Relaxed structures: VW on amorphous SiO2

The learned potential PET-MAD made the oxide and the electrode by melting and quenching. DFT then relaxed the atoms toward forces of 0.1 eV/Å.

A periodic stack of oxide and electrode (O68Si34V41W41), relaxed in r2SCAN:
184
Lattice="10.5 0 0 0 10.5 0 0 0 26.1861" pbc="T T T"
O 3.542 7.592 0.05
O 1.561 5.625 0.249
Si 1.957 7.202 0.165
O 8.045 3.307 0.347
O 6.138 7.814 0.412
O 8.529 9.041 0.474
Si 4.7 8.575 0.619
Si 2.518 2.418 0.794
O 6.115 1.632 1.084
O 1.342 8.145 1.325
Si 7.48 8.117 1.28
O 1.848 1.208 1.62
Si 7.494 2.352 1.571
O 8.306 6.777 1.744
O 3.149 3.481 1.836
O 8.567 1.185 1.975
O 4.405 8.8 2.196
O 6.952 8.765 2.665
O 10.095 9.431 2.729
Si 1.083 8.709 2.84
O 7.124 3.254 2.892
Si 9.362 0.348 3.153
Si 1.639 1.005 3.223
Si 8.461 6.481 3.315
Si 5.486 9.077 3.368
O 2 9.928 3.433
Si 3.208 3.49 3.455
O 0.098 1.282 3.632
O 1.514 7.397 3.723
O 5.691 0.14 3.777
O 9.324 5.152 3.832
O 4.732 3.467 3.943
O 2.416 4.824 3.902
O 2.535 2.107 3.993
O 7.013 6.433 4.053
Si 6.285 3.317 4.299
O 9.388 7.451 4.308
O 8.319 0.107 4.361
Si 2.123 6.221 4.653
O 5.059 8.297 4.675
Si 6.833 0.449 4.895
O 6.723 2.037 5.205
Si 9.747 6.079 5.165
O 6.572 4.407 5.452
O 3.414 6.61 5.482
Si 6.988 5.944 5.619
O 0.787 5.843 5.655
O 8.525 5.946 6.244
Si 4.486 7.744 6.153
O 6.493 10.193 6.27
O 5.955 6.807 6.519
V 4.854 0.081 7.504
V 7.451 2.271 7.654
V 7.603 0.079 7.842
V 1.099 5.62 7.807
W 1.796 0.233 8.106
V 3.528 8.846 8.201
W 3.527 2.086 8.258
W 0.712 7.9 8.277
W 9.807 1.773 8.699
V 5.851 7.069 8.668
W 3.274 6.485 8.775
V 10.081 9.904 8.867
V 5.349 4.283 8.982
W 9.223 6.337 9.137
V 2.64 4.116 9.223
V 5.815 1.777 9.273
V 7.896 3.838 9.514
W 0.033 4.139 9.484
V 8.118 8.654 9.482
V 5.864 9.532 9.576
V 1.649 8.941 10.223
V 3.728 0.153 10.288
V 7.727 0.955 10.266
W 1.482 1.475 10.422
W 1.479 6.328 10.717
W 7.021 6.548 10.875
W 4.164 8.104 10.903
W 4.168 2.801 10.964
W 4.434 5.494 11.004
V 9.703 7.923 11.149
W 9.795 0.007 11.332
W 9.518 2.665 11.451
W 6.726 3.354 11.609
V 1.741 3.899 11.556
W 9.225 5.262 11.836
V 5.588 0.633 11.909
V 7.322 9.201 11.924
V 1.545 9.707 12.459
W 3.039 1.386 12.849
V 2.847 6.983 12.999
W 7.895 1.046 13.081
V 3.794 4.467 13.125
V 0.394 7.054 13.203
W 5.464 7.293 13.179
V 4.113 9.536 13.171
V 0.398 1.755 13.272
V 0.654 4.472 13.399
V 6.759 5.188 13.47
W 8.254 7.355 13.483
V 9.775 9.466 13.943
W 5.531 2.769 13.976
W 8.534 3.287 14.084
W 6.537 9.551 14.411
V 2.837 3.093 14.815
W 1.87 8.659 14.798
V 9.278 5.377 15.024
V 1.527 0.672 15.068
V 4.472 5.329 15.201
V 1.746 5.854 15.168
W 4.235 0.548 15.325
W 9.38 1.011 15.422
V 4.221 8.005 15.473
W 0.503 3.259 15.735
W 6.753 7.003 15.664
V 10.129 7.391 15.676
W 6.893 1.509 16.01
W 6.802 4.326 16.056
W 8.347 9.034 16.524
W 4.801 2.964 16.794
W 5.78 9.604 16.914
V 8.767 3.275 17.04
W 0.492 9.776 16.965
W 2.61 4.434 17.107
W 2.645 1.601 17.169
V 4.812 6.387 17.17
W 1.88 7.18 17.221
V 3.044 9.502 17.358
V 0.095 5.268 17.451
W 8.349 6.125 17.503
V 0.136 1.755 17.709
W 8.329 0.608 17.952
W 9.94 7.923 18.345
O 3.167 9.495 19.77
O 3.044 1.849 20.085
O 4.401 4.312 20.118
O 7.656 0.151 20.181
O 4.803 7.04 20.195
O 9.661 8.721 20.42
Si 4.33 8.58 20.543
Si 2.695 0.358 20.626
O 5.549 2.023 20.676
O 5.425 9.794 20.689
Si 4.141 2.851 20.799
O 1.104 0.185 20.857
Si 6.272 0.643 21
Si 4.681 5.63 21.057
Si 8.326 9.468 21.128
Si 0.157 9.58 21.498
O 7.266 8.478 21.832
O 6.003 5.249 21.985
O 3.712 8.337 22.037
O 3.44 0.35 22.101
O 3.417 5.688 22.094
O 9.33 10.241 22.176
O 3.629 3.132 22.331
O 6.923 0.826 22.486
O 0.872 8.627 22.561
Si 3.808 9.583 23.068
Si 3.361 4.495 23.209
Si 6.604 8.424 23.355
Si 6.03 5.446 23.632
O 5.366 9.497 23.577
O 5.908 7.048 23.738
O 8.167 2.771 23.893
Si 7.264 1.433 23.956
O 1.968 4.528 24.022
Si 1.158 8.903 24.14
O 4.666 4.731 24.184
O 7.945 8.571 24.228
O 2.639 9.604 24.203
O 7.324 5.033 24.524
O 5.83 1.63 24.674
O 10.394 9.674 24.809
O 8.129 0.5 24.947
O 1.281 7.516 24.91
Si 8.4 3.908 25.046
O 9.932 4.497 25.051
Si 8.807 9.568 25.16
Si 1.044 4.476 25.375
O 3.71 1.889 26.042
Si 5.143 1.159 26.065
O 1.352 3.064 26.082
O 4.859 10.059 26.163

A periodic stack of oxide and electrode (O68Si34V41W41), relaxed in r2SCAN:
184
Lattice="10.5 0 0 0 10.5 0 0 0 26.8309" pbc="T T T"
O 0.946 6.088 0.029
O 2.281 3.787 0.326
O 4.976 9.098 0.838
O 9.814 8.095 0.967
Si 3.953 10.277 1.187
Si 0.231 6.802 1.333
Si 6.326 8.342 1.261
O 7.571 9.362 1.41
O 9.765 0.169 1.768
Si 2.137 3.211 1.843
O 2.643 9.551 1.794
Si 9.09 9.207 1.925
O 1.329 1.787 2.027
O 9.746 5.665 1.974
O 4.742 0.742 2.208
O 9.56 2.933 2.314
Si 10.295 1.481 2.54
O 3.594 3.057 2.474
O 1.254 7.41 2.453
O 1.303 4.301 2.683
O 6.151 7.647 2.731
Si 10.191 4.358 2.827
Si 2.397 8.442 2.953
Si 4.436 1.927 3.26
O 3.666 7.511 3.25
O 9.127 8.699 3.472
O 5.789 2.652 3.741
Si 5.091 7.74 4
O 10.082 1.093 4.112
O 2.104 9.36 4.292
O 3.535 1.249 4.436
O 9.897 4.553 4.381
O 7.308 4.787 4.682
O 4.953 9.222 4.734
Si 6.456 3.411 5.013
Si 8.871 8.407 5.044
Si 2.675 0.107 5.177
O 5.293 6.663 5.185
Si 8.758 5.206 5.313
O 9.089 6.808 5.354
Si 10.326 0.61 5.631
O 7.58 2.399 5.616
O 7.48 8.841 5.662
O 1.402 0.796 5.878
O 9.931 9.482 5.864
O 5.312 3.666 6.108
Si 4.972 9.324 6.428
O 3.493 10.188 6.582
O 8.926 4.366 6.735
O 9.636 1.575 6.755
Si 8.33 2.705 7.056
W 5.18 6.907 7.132
W 6.977 8.691 7.644
V 5.309 3.076 7.843
W 9.719 8.859 8.125
V 3.696 1.151 8.315
V 3.01 8.505 8.349
W 1.107 3.789 8.672
W 3.216 6.135 8.7
V 5.886 0.377 8.946
V 9.721 1.395 8.928
W 9.2 4.688 9.001
V 5.941 5.167 9.076
W 0.467 6.871 9.165
V 7.555 2.578 9.343
V 3.377 3.693 9.36
V 8.146 7.031 9.478
W 0.95 9.955 9.624
W 5.261 8.138 9.727
W 8.168 9.918 9.896
W 3.578 10.275 10.458
W 1.81 1.877 10.553
W 5.082 2.498 10.593
W 1.367 5.099 10.799
W 2.39 7.713 10.795
V 9.8 3.213 11.041
W 7.1 4.509 11.137
W 4.485 5.612 11.151
W 9.947 8.434 11.223
V 10.047 0.704 11.49
V 7.06 7.575 11.465
V 7.283 1.669 11.615
V 9.265 5.795 11.675
V 5.806 10.116 11.651
V 2.876 3.577 12.158
V 1.93 9.921 12.439
W 4.328 7.989 12.499
V 8.226 9.902 12.648
W 3.717 1.426 12.861
V 8.313 3.648 13.107
W 0.825 7.022 13.138
V 0.925 1.849 13.274
W 5.247 3.51 13.341
V 0.574 4.351 13.265
V 3.311 5.712 13.421
W 6.304 5.863 13.536
W 8.798 7.58 13.604
V 9.047 1.477 13.895
V 0.111 9.76 13.895
W 6.504 8.618 13.973
V 6.628 0.978 14.075
W 4.371 9.957 14.307
V 9.243 5.484 14.768
W 2.511 3.163 14.914
W 2.266 8.427 14.855
V 2.231 0.589 15.116
V 7.017 3.734 15.304
W 1.603 5.583 15.401
V 9.857 3.485 15.459
W 4.602 7.416 15.49
W 8.62 9.735 15.462
W 4.881 1.711 15.772
W 4.529 4.771 15.848
V 10.341 7.674 15.805
V 10.482 1.376 16.056
W 7.178 6.708 16.186
V 7.735 1.683 16.547
W 6.222 9.756 16.462
V 0.7 9.675 16.95
W 3.511 9.852 17.003
V 7.86 4.462 17.203
W 10.307 5.818 17.329
W 2.554 7.28 17.319
V 3.125 2.068 17.429
V 0.946 3.387 17.507
V 8.629 8.326 17.667
W 5.391 3.248 17.794
V 2.657 4.612 17.773
V 8.684 0.281 17.867
W 5.328 5.955 18.07
V 5.24 8.289 18.328
V 5.551 0.712 18.351
W 0.37 7.934 18.619
O 0.22 3.024 19.479
Si 3.909 2.268 19.989
O 5.59 9.029 20.091
O 4.858 0.925 20.413
O 5.875 5.441 20.388
O 8.478 4.125 20.548
O 2.406 1.772 20.604
O 0.042 0.501 20.727
Si 0.829 1.942 20.665
Si 10.099 4.05 20.693
O 10.385 8.188 20.789
Si 7.38 5.196 21.112
O 4.375 3.343 21.189
O 0.098 5.537 21.172
Si 5.07 10.017 21.245
O 8.193 6.582 21.332
Si 9.775 6.859 21.623
Si 10.413 9.664 21.635
Si 5.104 4.649 21.724
O 0.246 3.008 21.784
O 3.685 9.481 21.906
O 6.611 4.514 22.401
O 8.99 9.535 22.431
O 6.044 10.375 22.53
O 1.182 9.531 22.602
O 4.122 5.449 22.709
Si 2.664 9.086 23.083
O 9.886 7.288 23.199
O 2.722 7.506 23.419
O 10.141 1.502 23.753
Si 8.919 8.513 23.751
Si 3.666 6.325 24.009
Si 6.071 0.275 24.114
O 7.556 7.765 24.196
O 7.539 0.915 24.523
O 4.785 1.238 24.474
O 2.967 9.856 24.46
O 5.02 6.941 24.671
Si 9.139 0.703 24.818
O 2.079 1.77 24.896
O 9.377 9.57 24.91
Si 0.518 2.236 24.984
O 5.85 9.448 25.029
Si 3.345 0.776 25.13
O 2.794 5.435 25.065
O 0.601 3.86 25.214
Si 6.243 7.881 25.183
O 9.939 1.501 26.053
Si 1.648 4.825 26.067
O 3.521 0.618 26.718
O 6.602 7.466 26.721

A periodic stack of oxide and electrode (O68Si34V41W41), relaxed in r2SCAN:
184
Lattice="10.5 0 0 0 10.5 0 0 0 27.3516" pbc="T T T"
Si 3.012 5.621 -0.003
O 0.124 10.225 0.017
O 0.701 2.235 0.539
O 1.454 5.746 0.509
Si 1.502 9.713 0.726
Si 0.45 6.974 0.898
Si 4.091 3.114 1.021
O 3.917 4.734 1.016
O 6.598 8.875 1.199
O 1.325 8.253 1.346
O 5.554 2.595 1.503
O 1.79 0.268 1.911
Si 1.448 1.856 1.933
O 2.892 2.586 1.986
O 9.979 6.751 2.162
O 7.304 0.588 2.415
Si 7.027 9.471 2.628
Si 6.367 1.904 2.724
O 0.413 2.223 3.123
O 8.348 8.661 3.213
O 7.201 3.068 3.498
Si 9.442 7.457 3.524
O 5.672 9.325 3.545
O 5.242 1.359 3.734
O 8.748 6.202 4.271
Si 4.822 10.441 4.38
O 3.177 0.076 4.452
O 0.202 7.87 4.524
Si 10.431 2.462 4.659
O 10.475 4.083 4.894
O 4.412 4.938 4.862
O 8.886 2.05 5.096
Si 7.557 3.063 5.096
O 3.442 2.511 5.434
Si 9.395 5.216 5.387
O 1.01 1.555 5.497
Si 2.581 1.144 5.558
O 2.163 6.248 5.636
O 6.08 2.911 5.822
Si 4.595 3.564 5.778
O 8.084 4.396 5.851
Si 0.849 7.22 5.911
O 5.31 10.267 5.899
Si 3.675 5.822 6.055
O 10.165 6.194 6.444
O 4.38 7.107 6.706
O 2.949 0.451 6.982
O 1.265 8.317 7.021
O 4.014 4.468 7.104
Si 4.67 10.432 7.406
V 3.148 8.102 8.162
V 5.574 7.056 8.285
V 0.801 9.354 8.675
V 7.712 0.057 8.997
V 2.549 0.442 8.989
V 8.934 7.413 8.959
W 5.226 1.65 9.12
V 4.633 4.34 9.121
W 7.599 2.648 9.25
W 7.313 5.298 9.403
V 4.863 9.311 9.437
V 0.253 1.744 9.474
V 2.118 4.543 9.637
V 3.828 6.691 9.957
V 9.682 4.585 10.085
V 6.9 8.165 10.198
W 0.763 6.805 10.339
V 3.054 2.487 10.399
V 2.401 8.788 10.551
W 9.476 9.562 10.551
V 6.591 0.265 11.055
V 5.989 2.975 11.131
W 9.004 1.717 11.164
W 8.691 6.917 11.346
W 3.988 0.448 11.36
V 1.038 3.796 11.429
W 5.789 5.818 11.414
W 1.174 0.628 11.471
W 4.968 8.367 11.898
W 8.104 4.294 12.015
W 3.777 4.251 12.097
V 2.455 6.517 12.129
W 0.45 8.477 12.475
W 7.898 9.336 12.743
V 4.812 1.87 13.237
W 10.249 5.764 13.161
W 7.494 1.806 13.309
V 2.344 2.017 13.337
W 3.021 9.345 13.279
W 10.21 3.048 13.454
W 7.275 6.645 13.589
W 9.952 0.473 13.677
V 5.937 4.209 13.701
W 4.265 6.509 13.949
W 5.568 10.04 14.03
W 2.008 4.552 14.141
W 1.582 7.236 14.608
W 9.539 8.43 14.778
W 8.139 4.333 14.851
V 1.414 9.903 14.958
W 4.143 3.637 15.323
V 7.833 10.378 15.302
V 1.151 1.966 15.466
V 6.701 8.116 15.51
V 3.696 0.845 15.571
W 6.232 1.86 15.626
V 9.018 2.21 15.739
W 0.181 4.565 15.929
V 5.714 5.981 15.897
W 3.664 8.631 16.008
V 8.685 6.518 16.103
V 10.024 0.037 16.448
W 2.907 6.033 16.545
V 5.861 10 16.933
W 6.642 3.968 17.047
V 0.695 8.086 17.056
W 2.468 3.25 17.327
W 2.024 0.18 17.478
W 8.39 8.736 17.53
V 7.819 1.065 17.721
V 4.729 1.926 17.789
V 0.055 2.216 17.865
W 9.053 4.384 17.926
W 5.196 7.629 17.914
V 4.408 5.026 18.121
V 7.235 6.208 18.094
W 1.018 5.309 18.313
V 2.684 8.009 18.376
V 4.384 10.268 18.601
W 9.859 7.051 18.898
V 0.074 10.135 18.874
W 2.635 1.817 19.286
Si 8.911 2.446 19.609
O 4.789 1.514 19.87
O 7.44 1.588 19.917
O 0.663 9.854 20.585
Si 6.109 1.39 20.841
O 9.259 2.829 21.149
O 0.267 7.33 21.44
O 5.987 10.362 21.407
O 0.765 4.739 21.675
Si 0.347 8.953 21.842
O 6.13 2.37 22.167
Si 10.18 3.586 22.174
Si 1.028 6.193 22.371
O 9.365 9.335 22.359
O 2.561 6.733 22.581
O 4.286 8.816 22.765
O 1.562 9.083 22.932
Si 5.566 9.805 22.875
O 0.517 2.452 22.984
O 9.164 4.326 23.215
Si 2.88 8.186 23.289
O 6.895 9.061 23.462
Si 8.496 9.271 23.702
O 5.175 0.608 23.794
Si 5.828 2.119 23.762
O 0.412 6.107 23.879
O 4.964 3.323 24.42
O 8.747 0.157 24.48
Si 0.996 2.574 24.517
O 2.573 2.778 24.506
Si 9.88 5 24.5
O 9.122 8.085 24.586
O 7.1 2.084 24.768
O 2.997 8.061 24.891
O 0.246 3.839 25.23
O 0.705 1.27 25.398
Si 3.701 3.432 25.429
O 8.815 5.663 25.497
Si 7.922 0.978 25.594
O 3.21 4.92 25.882
Si 8.848 7.228 25.916
Si 3.582 8.434 26.344
O 5.109 8.898 26.268
O 7.425 7.712 26.467
O 7.079 10.433 26.478
O 8.936 1.697 26.627
Si 10.469 1.251 26.831
O 3.937 2.615 26.824
Si 6.557 8.985 26.948
O 10.048 7.379 26.977
O 2.715 9.63 27.009
O 3.572 7.12 27.276

A periodic stack of oxide and electrode (O68Si34V41W41), relaxed in r2SCAN:
184
Lattice="10.5 0 0 0 10.5 0 0 0 26.6468" pbc="T T T"
Si 1.591 2.288 0.202
Si 7.539 4.1 0.415
O 6.229 5.044 0.438
O 3.498 8.755 0.374
O 0.208 2.826 0.866
Si 4.725 5.402 0.924
O 8.867 4.796 1.024
O 8.306 8.817 1.144
O 2.774 2.22 1.272
O 7.307 2.774 1.305
O 0.889 5.274 1.544
Si 10.219 4.157 1.64
O 4.671 6.802 1.745
Si 3.609 8.02 1.828
O 4.248 4.258 1.95
O 2.152 7.479 2.237
O 5.138 1.78 2.281
Si 3.838 2.751 2.349
Si 9.214 8.662 2.456
O 10.262 9.886 2.525
Si 0.959 6.495 2.61
O 10.045 7.289 2.561
Si 6.624 2.273 2.667
O 4.063 9.063 2.965
O 9.996 3.865 3.232
O 7.574 1.14 3.342
O 1.239 1.309 3.501
O 8.192 8.809 3.717
O 6.445 3.459 3.793
O 3.292 2.77 3.874
Si 0.386 10.499 3.874
O 7.586 6.259 4.047
O 1.139 5.769 4.058
Si 0.246 4.49 4.543
Si 4.523 9.209 4.499
Si 7.309 7.786 4.562
O 4.992 0.245 4.71
Si 2.053 2.1 4.674
O 1.216 9.426 4.723
Si 8.255 1.069 4.827
O 5.792 8.213 4.755
O 9.714 0.489 4.875
O 1.134 3.335 5.246
O 8.241 2.578 5.439
Si 6.802 3.337 5.37
O 9.61 5.118 5.533
Si 8.157 5.771 5.523
O 3.453 8.929 5.669
O 7.302 0.205 5.826
O 2.421 0.991 5.802
Si 5.768 0.732 6.033
O 5.728 2.369 6.124
O 7.001 4.774 6.086
O 8.014 7.373 6.064
Si 2.082 9.826 6.119
O 5.225 0.132 7.413
V 8.578 8.18 7.935
W 3.317 7.225 8.383
W 0.974 9.184 8.385
V 5.5 8.993 8.519
W 10.395 1.092 8.73
V 10.021 6.931 8.727
W 5.775 6.27 8.776
W 5.482 1.573 9.091
V 8.084 2.748 9.059
V 8.103 0.063 9.261
V 9.91 3.693 9.253
V 8.008 5.449 9.322
V 1.386 5.207 9.398
W 3.32 9.908 9.553
V 1.784 2.347 9.765
V 3.297 4.736 9.95
V 1.811 7.73 10.15
W 5.771 3.98 10.234
V 7.507 7.877 10.16
W 9.812 9.155 10.512
V 4.574 7.383 10.57
V 5.678 9.934 10.595
V 1.442 10.418 11.022
W 3.934 1.628 11.104
V 6.882 1.789 11.135
W 9.786 1.693 11.184
W 9.833 6.231 11.195
V 8.359 3.813 11.484
W 0.775 4.101 11.698
W 6.75 5.886 11.745
W 7.899 10.092 11.923
W 2.404 6.288 12.015
V 4.021 3.986 12.29
W 3.453 9.066 12.287
V 0.867 8.337 12.542
V 1.793 2.029 12.556
W 6.034 8.317 12.641
W 5.719 0.441 13.073
W 8.744 7.782 13.094
W 10.133 10.471 13.236
V 6.229 3.692 13.43
V 4.504 6.279 13.447
V 8.068 1.798 13.489
V 10.346 2.854 13.712
W 8.445 4.891 13.749
W 0.261 6.082 13.895
W 3.79 1.735 14.06
W 2.363 4.545 14.312
V 2.461 7.569 14.344
V 6.578 6.789 14.447
W 2.006 10.319 14.484
W 7.747 9.561 14.983
W 4.706 9.181 15.083
W 0.052 8.656 15.281
W 6.059 1.463 15.464
V 9.771 0.987 15.567
W 4.512 3.871 15.615
V 8.158 2.99 15.725
W 1.812 2.197 15.8
W 10.387 4.18 15.909
W 8.868 6.628 15.985
V 6.755 5.071 16.136
W 4.007 6.537 16.101
V 1.278 6.414 16.281
V 2.442 8.738 16.698
W 3.744 0.636 16.828
W 6.464 7.763 16.826
V 0.931 0.165 17.291
V 8.065 1.228 17.434
W 2.524 4.169 17.402
V 8.917 9.23 17.444
V 6.347 10.232 17.447
V 5.761 2.722 17.523
W 10.415 2.486 17.808
W 8.048 4.044 18.049
V 0.127 8.007 17.983
V 4.413 8.818 17.993
V 5.299 5.614 18.113
W 10.465 5.363 18.155
W 2.729 6.654 18.411
V 8.17 6.714 18.427
V 2.351 1.836 18.686
O 6.916 5.464 19.416
Si 3.406 4.531 19.762
O 4.959 4.023 20.351
O 1.889 1.825 20.488
O 7.615 3.338 20.694
Si 6.46 4.518 20.682
O 10.307 3.444 21.08
O 2.407 4.347 21.067
Si 1.417 3.093 21.356
O 0.023 9.319 21.549
O 9.099 1.172 21.601
Si 8.901 2.789 21.576
O 8.584 7.139 21.738
O 6.508 5.452 21.992
Si 9.669 8.171 22.383
Si 9.808 0.024 22.481
Si 7.461 6.497 22.766
O 1.494 2.842 22.961
O 8.483 3.203 23.072
O 8.828 9.38 23.162
O 0.096 7.302 23.39
O 6.617 7.728 23.372
O 0.162 0.636 23.728
O 8.224 5.696 23.937
O 2.38 5.073 23.979
Si 1.394 3.813 24.231
Si 8.761 4.208 24.294
O 10.354 4.242 24.533
O 3.244 7.441 24.637
O 4.845 9.482 24.594
Si 6.224 8.565 24.689
Si 0.327 7.623 24.972
O 1.083 9.056 25.052
Si 0.446 0.025 25.223
Si 2.656 6.059 25.216
O 7.335 9.443 25.402
O 7.91 3.67 25.549
O 1.988 3.223 25.603
Si 4.137 8.38 25.587
O 9.394 7.781 25.701
O 1.179 6.504 25.754
O 5.561 7.558 25.808
O 9.575 10.415 26.067
O 1.437 0.845 26.162
Si 8.647 9.116 26.245
O 3.639 5.484 26.359

A periodic stack of oxide and electrode (O68Si34V41W41), relaxed in r2SCAN:
184
Lattice="10.5 0 0 0 10.5 0 0 0 26.7666" pbc="T T T"
O 6.184 4.109 0.087
Si 1.237 5.691 0.136
O 1.776 1.439 0.409
Si 0.852 2.788 0.518
O 7.676 9.677 0.499
O 5.311 7.513 0.636
O 1.465 4.239 0.816
O 1.401 9.331 0.847
O 0.888 6.771 1.276
Si 6.179 4.749 1.561
O 7.47 5.801 1.645
O 10.211 2.593 1.651
Si 1.584 8.094 1.893
O 4.753 5.431 1.956
Si 4.61 7.063 2.013
Si 8.12 9.699 2.044
O 3.136 7.685 2.159
O 9.627 10.231 2.224
O 8.08 8.195 2.652
O 7.039 0.019 2.945
O 6.786 3.916 2.869
Si 7.945 5.095 3.069
Si 10.153 3.146 3.181
O 9.465 4.622 3.175
O 5.515 7.606 3.252
O 0.839 8.524 3.261
O 1.314 0.589 3.468
Si 0.135 9.976 3.5
Si 7.049 7.628 3.746
O 1.161 3.172 3.802
O 9.225 2.203 4.081
O 7.612 6.192 4.236
Si 6.72 10.478 4.536
Si 1.552 1.776 4.576
O 5.168 0.258 4.756
O 9.757 10.146 4.843
O 7.084 8.806 4.958
O 3.082 1.753 5.058
O 7.69 0.825 5.446
Si 9.364 1.221 5.416
Si 3.906 0.534 5.742
O 0.524 1.544 5.79
O 3.045 9.692 5.997
O 6.48 7.048 6.691
Si 7.303 8.533 6.773
O 9.035 2.072 6.89
O 4.405 1.062 7.22
O 6.267 9.709 7.159
V 3.056 8.662 7.548
Si 7.55 2.335 7.802
W 7.823 6.385 8.134
V 5.177 6.567 8.09
W 2.763 6.023 8.173
V 4.819 9.82 8.321
V 6.035 4.164 8.439
W 0.02 5.699 8.6
W 9.994 2.197 8.724
V 9.151 8.399 8.657
W 3.933 1.896 8.966
W 1.868 3.559 9.163
W 1.248 8.081 9.253
W 8.5 4.162 9.462
W 7.777 0.449 9.58
V 10.405 10.451 9.847
W 6.94 8.245 9.89
W 4.138 7.723 10.004
W 4.055 4.653 10.06
W 2.592 10.294 10.092
W 6.38 2.776 10.469
V 9.313 6.607 10.53
W 5.279 10.418 10.617
W 6.401 5.832 10.726
V 1.315 1.876 10.889
W 1.858 6.097 10.868
W 0.112 4.066 11.043
W 8.96 1.935 11.466
V 4.025 2.022 11.551
W 0.296 8.379 11.68
V 8.395 9.633 11.664
V 3.025 8.737 12.085
V 8.319 4.611 12.212
V 5.765 8.275 12.182
V 4.144 6.306 12.296
V 0.341 0.234 12.489
V 6.555 1 12.469
V 8.116 7.259 12.545
W 5.366 3.978 12.562
W 2.386 4.009 12.713
W 10.324 5.844 13.073
W 2.362 1.278 13.361
V 0.023 2.862 13.63
W 4.675 10.346 13.644
W 2.035 6.804 13.653
W 6.377 6.044 13.824
W 8.711 0.709 13.902
W 7.458 3.095 13.877
W 9.822 8.761 14.121
V 7.095 9.13 14.121
V 4.478 2.514 14.382
W 4.448 7.905 14.593
W 1.923 9.203 14.583
V 3.979 5.143 14.652
V 1.3 4.913 15.176
W 9.004 4.913 15.201
W 0.459 0.84 15.432
W 6.442 1.108 15.463
V 2.368 2.721 15.514
W 7.566 7.242 15.787
V 3.392 0.324 15.861
V 6.257 4.079 16.014
V 10.351 7.108 15.961
V 8.658 2.234 16.127
V 8.637 9.86 16.189
V 2.52 6.877 16.299
V 5.202 6.437 16.596
V 5.877 9.295 16.571
V 0.213 3.404 16.682
V 0.853 9.158 16.939
W 3.385 4.359 17.006
W 4.756 1.863 17.26
V 3.59 8.899 17.283
V 7.955 5.535 17.498
V 1.876 1.4 17.67
V 0.748 5.837 17.728
W 9.808 0.851 17.901
W 7.028 2.722 17.933
V 8.516 8.264 17.874
V 7.252 0.297 18.05
V 5.478 4.91 18.405
W 6.146 7.7 18.377
V 3.443 6.696 18.472
Si 0.09 3.119 19.024
O 7.437 4.401 19.249
O 1.764 6.321 19.401
O 1.531 2.328 19.674
O 9.707 3.563 20.388
Si 8.309 4.371 20.647
O 2.64 0.186 20.999
Si 2.051 6.389 20.998
O 0.154 0.736 21.143
Si 1.643 1.491 21.073
O 8.67 5.885 21.1
O 2.72 7.889 21.205
O 9.692 8.296 21.18
O 3.04 5.133 21.361
O 7.345 3.713 21.766
O 0.7 6.216 21.84
Si 10.107 9.792 21.768
Si 9.699 6.823 21.926
Si 2.477 9.341 21.921
O 2.208 2.631 22.146
O 4.759 3.316 22.376
Si 3.234 3.908 22.44
O 8.676 10.207 22.369
O 0.965 9.357 22.567
Si 6.312 3.062 22.83
O 6.737 1.482 22.952
O 3.454 9.541 23.185
Si 8.059 0.696 23.473
O 9.316 6.76 23.5
O 9.249 1.727 23.906
O 2.978 4.702 23.861
O 2.419 7.426 24.217
O 6.488 3.72 24.286
Si 2.881 8.973 24.595
Si 3.189 6.063 24.733
O 7.804 10.306 24.785
O 4.761 6.441 24.908
Si 9.273 6.471 25.108
O 1.79 10.001 25.196
O 6.614 8.16 25.277
Si 9.515 1.907 25.497
O 8.139 5.351 25.455
O 4.09 8.895 25.649
Si 7.291 3.975 25.662
O 0.146 5.852 25.712
O 0.209 2.946 25.79
Si 5.192 7.724 25.822
O 9.073 7.965 25.754
Si 7.853 9.046 25.795
O 8.168 2.649 26.053
O 10.079 0.5 26.179
O 2.694 5.924 26.256
Si 1.13 0.048 26.583
